Relaxed structures: amorphous SiO2/HfO2 with an oxide layer of 50% Ba and 50% Sm

Each slab has the added oxide between SiO2 below and HfO2 above. Learned potentials melted, quenched and relaxed it. DFT then relaxed only its middle, for up to 12 steps.

A slab (Ba4Hf24O106Si24Sm4), relaxed in r2SCAN:
162
Lattice="10.5 0 0 0 10.5 0 0 0 30" pbc="T T F"
O 7.371 4.934 5.527
O 4.651 5.591 5.5
O 2.756 3.813 5.736
O 6.246 7.569 5.714
O 1.428 1.684 5.775
O 9.384 2.866 5.769
O 9.777 0.232 6.039
Si 6.162 5.963 6.017
O 4.251 1.66 6.201
Si 10.389 1.69 6.343
Si 3.29 5.213 6.318
O 2.093 6.323 6.33
O 6.211 10.37 6.34
Si 2.782 2.344 6.423
O 6.855 2.518 6.379
Si 8.045 3.649 6.356
O 8.3 8.687 6.487
O 0.492 8.458 6.678
Si 6.706 8.83 6.66
Si 5.757 1.38 6.815
Si 9.676 9.382 6.923
Si 1.117 7.121 7.369
O 6.214 5.723 7.622
O 8.59 4.231 7.796
O 3.717 4.89 7.848
O 10.267 6.33 7.855
O 10.495 1.789 7.975
O 2.528 2.356 8.042
O 6.161 8.542 8.157
O 5.701 1.542 8.427
O 9.468 9.701 8.493
Si 9.78 4.975 8.621
O 2.06 7.514 8.64
O 0.676 4.146 8.659
Si 5.046 5.304 8.654
Si 1.121 2.605 8.816
O 5.517 4.013 9.488
O 4.398 6.408 9.672
Si 6.634 8.877 9.733
O 7.332 10.362 9.714
Si 5.566 2.403 9.785
Si 8.806 9.661 9.92
Si 2.845 6.993 9.963
O 8.105 8.138 10.067
O 9.547 5.274 10.198
O 1.235 2.212 10.347
O 4.283 1.828 10.607
O 1.783 5.873 10.586
O 6.843 2.336 10.765
O 3.066 8.221 10.908
O 9.74 10.269 11.054
Si 0.349 5.51 11.229
O 5.871 8.769 11.204
Si 1.24 2.681 11.892
O 0.469 4.11 12.066
O 10.154 6.679 12.138
Si 3.9 1.756 12.203
Ba 7.454 5.726 12.333
Si 6.838 1.984 12.359
O 2.747 2.918 12.45
O 7.003 0.365 12.455
Si 10.31 0.001 12.571
O 0.607 1.425 12.669
Si 6.612 9.313 12.679
O 3.317 0.418 12.819
O 0.789 9.16 12.804
O 5.274 2.204 12.967
Sm 3.304 8.671 12.96
O 7.705 3.042 13.144
O 7.713 8.301 13.215
Si 0.432 7.595 13.278
O 1.871 6.926 13.371
O 9.281 0.038 13.731
O 5.43 9.283 13.829
O 5.579 5.275 13.908
O 10.2 7.527 14.7
O 3.932 7.284 14.957
Si 4.94 5.981 15.194
Ba 6.278 3.041 15.358
Sm 8.973 9.296 15.436
Ba 1.587 5.69 15.601
O 8.109 1.48 15.797
Hf 5.436 8.664 15.778
Ba 2.429 1.448 15.941
O 6.114 6.782 16.005
O 4.141 4.839 16.095
O 0.25 0.154 16.374
O 0.356 3.405 16.523
O 4.022 9.839 16.542
O 7.062 9.388 16.623
Hf 9.61 1.789 16.817
O 9.131 8.391 18.238
O 6.027 3.158 18.272
O 1.887 5.778 18.262
O 9.082 0.514 18.436
O 2.389 0.617 18.38
O 9.114 3.041 18.415
O 2.243 3.167 18.356
Sm 4.085 4.519 18.447
O 5.811 0.496 18.503
O 9.241 5.548 18.461
O 6.082 5.723 18.531
Hf 0.472 4.237 18.625
Sm 0.581 9.626 18.618
Hf 4.04 9.88 18.606
Hf 7.435 9.587 18.72
O 5.506 8.451 18.758
O 2.68 8.435 18.939
Hf 7.553 4.361 18.95
Hf 9.252 7.027 19.892
Hf 5.795 1.84 19.992
Hf 2.316 1.871 19.993
Hf 2.061 6.858 20.001
Hf 5.9 6.952 20.033
Hf 9.23 1.718 20.098
O 0.473 2.9 20.142
O 4.081 2.929 20.163
O 0.43 8.051 20.206
O 7.558 8.171 20.208
O 3.991 6.016 20.333
O 7.521 2.956 20.406
O 0.483 5.526 20.438
O 0.483 0.434 20.458
O 4.001 0.359 20.459
O 7.521 0.374 20.463
O 7.565 5.658 20.536
O 2.256 1.553 22.145
O 5.751 1.551 22.139
O 9.26 1.554 22.137
O 2.257 6.801 22.141
O 5.754 6.802 22.141
O 9.257 6.805 22.138
O 2.255 4.279 22.334
O 5.752 4.281 22.33
O 9.253 4.283 22.331
O 2.257 9.528 22.332
O 5.753 9.53 22.337
O 9.256 9.534 22.333
Hf 4.004 0.149 22.63
Hf 7.504 0.148 22.624
Hf 0.507 0.15 22.625
Hf 0.503 5.399 22.624
Hf 4.003 5.4 22.626
Hf 7.503 5.4 22.624
Hf 2.254 2.815 23.726
Hf 5.752 2.814 23.72
Hf 9.254 2.813 23.719
Hf 2.255 8.064 23.724
Hf 5.754 8.063 23.725
Hf 9.255 8.066 23.721
O 0.504 1.525 24.096
O 4.005 1.526 24.099
O 7.505 1.524 24.09
O 0.502 3.966 24.15
O 7.501 3.964 24.146
O 0.505 6.776 24.093
O 4.004 6.775 24.096
O 7.506 6.775 24.093
O 7.505 9.216 24.149
O 4.004 3.967 24.152
O 0.505 9.218 24.15
O 4.003 9.216 24.157

A slab (Ba4Hf24O106Si24Sm4), relaxed in r2SCAN:
162
Lattice="10.5 0 0 0 10.5 0 0 0 30" pbc="T T F"
O 0.847 8.879 5.33
O 0.932 1.259 5.546
O 0.265 6.257 5.657
O 2.784 7.264 5.672
Si 1.23 7.497 6.1
Si 0.783 10.255 6.181
O 1.045 3.868 6.251
O 8.918 4.305 6.319
O 5.348 8.243 6.282
O 4.71 5.647 6.41
Si 4.135 7.156 6.529
Si 10.377 4.962 6.564
Si 1.398 2.364 6.675
O 9.794 10.191 6.777
O 8.168 1.87 6.901
O 2.973 2.084 6.976
O 4.761 0.127 7.066
O 6.418 3.913 7.097
O 2.071 10.156 7.199
Si 7.937 3.423 7.274
O 7.31 9.97 7.282
Si 5.804 9.42 7.35
Si 8.584 0.428 7.524
Si 3.33 0.616 7.606
Si 5.347 4.935 7.726
O 1.03 7.616 7.73
O 0.608 2.029 8.056
O 10.328 5.417 8.126
O 3.703 7.353 8.088
O 4.253 4.157 8.635
O 5.888 6.121 8.748
O 8.192 3.64 8.847
Si 0.256 6.779 8.895
O 5.713 8.797 8.854
O 9.165 0.664 9.046
Si 4.938 7.411 9.144
O 3.46 0.611 9.213
O 9.493 7.764 9.328
Si 0.009 1.49 9.442
O 2.508 2.905 10.197
Si 3.859 3.846 10.18
O 1.102 0.678 10.349
O 0.873 6.266 10.296
Si 2.617 1.291 10.399
O 10.121 2.732 10.391
Si 8.569 3.214 10.371
O 5 2.755 10.653
O 4.52 7.491 10.65
Si 8.845 8.117 10.785
O 8.189 9.596 10.938
O 7.783 1.926 10.977
O 7.685 6.989 11.08
O 3.613 5.113 11.154
O 8.611 4.505 11.346
O 5.975 0.388 11.739
Si 7.617 0.445 11.724
O 3.409 0.992 11.788
Si 4.943 1.622 11.826
Si 3.778 6.653 11.818
O 10.145 8 11.831
Si 0.849 6.814 11.867
Si 7.637 5.652 12.007
O 2.334 7.449 11.981
O 6.307 4.797 12.306
O 8.326 0.451 13.137
O 4.593 6.765 13.14
O 5.134 2.456 13.186
O 0.649 5.87 13.16
O 8.326 6.102 13.386
Si 6.005 3.793 13.577
Ba 0.019 10.156 13.847
Ba 9.918 3.776 14.026
O 7.414 3.318 14.214
O 5.132 4.46 14.747
Si 8.336 6.896 14.839
O 9.53 8.016 14.924
O 6.954 7.648 15.065
O 2.742 7.932 15.184
Sm 4.841 6.779 15.304
Sm 0.913 6.86 15.546
O 1.57 1.076 15.77
O 8.734 5.641 15.808
Ba 7.124 10.217 15.896
O 9.299 1.344 16.027
Ba 3.107 3.167 15.953
O 0.846 4.705 16.106
Sm 3.067 9.883 16.243
Sm 7.177 4.01 16.428
O 4.855 1.156 16.686
O 4.979 8.636 16.662
O 5.605 5.414 17.036
O 0.878 9.431 17.193
Hf 0.183 1.001 17.308
O 1.009 6.737 17.946
O 0.902 2.888 18.002
Hf 0.008 4.793 17.966
O 8.763 3.712 18.079
O 6.202 3.114 18.325
O 9.151 10.135 18.294
O 3.683 6.625 18.369
O 9.086 6.644 18.355
O 3.557 10.089 18.44
O 3.674 3.166 18.519
Hf 10.229 8.332 18.56
Hf 4.922 8.384 18.605
Hf 5.026 1.39 18.688
O 6.265 9.939 18.749
Hf 5.051 4.948 18.887
O 6.203 7.017 19.173
O 1.178 1.014 19.495
O 1.254 4.786 19.644
Hf 2.117 2.891 19.749
Hf 7.779 3.161 19.85
Hf 2.33 6.553 19.814
Hf 7.901 10.379 19.918
Hf 7.915 6.45 19.979
O 1.141 8.394 19.977
Hf 2.367 10.062 20.037
O 6.558 1.462 20.08
O 6.589 4.805 20.171
O 8.807 8.417 20.314
O 3.643 1.345 20.367
O 9.033 1.501 20.381
O 9.082 4.826 20.437
O 3.691 5.045 20.428
O 3.739 8.364 20.389
O 2.551 3.155 22.04
O 7.798 3.153 22.037
O 2.546 6.647 22.042
O 7.796 6.647 22.044
O 2.55 10.146 22.043
O 7.798 10.144 22.042
O 5.075 3.148 22.232
O 10.324 3.15 22.237
O 5.073 6.647 22.239
O 10.322 6.649 22.245
O 5.074 10.147 22.237
O 10.324 10.146 22.24
Hf 3.962 1.399 22.526
Hf 9.212 1.398 22.524
Hf 3.958 4.897 22.525
Hf 9.209 4.898 22.529
Hf 3.959 8.396 22.526
Hf 9.209 8.398 22.532
Hf 1.296 3.149 23.624
Hf 6.546 3.149 23.621
Hf 1.295 6.647 23.629
Hf 6.544 6.646 23.627
Hf 1.295 10.146 23.627
Hf 6.544 10.146 23.625
O 2.589 1.4 23.996
O 5.399 1.4 24.05
O 7.838 1.401 23.991
O 2.587 4.897 23.998
O 5.396 4.897 24.05
O 7.838 4.897 24.001
O 2.586 8.397 23.997
O 7.836 8.398 24.002
O 0.149 1.399 24.05
O 0.146 4.896 24.056
O 0.146 8.4 24.06
O 5.396 8.398 24.053
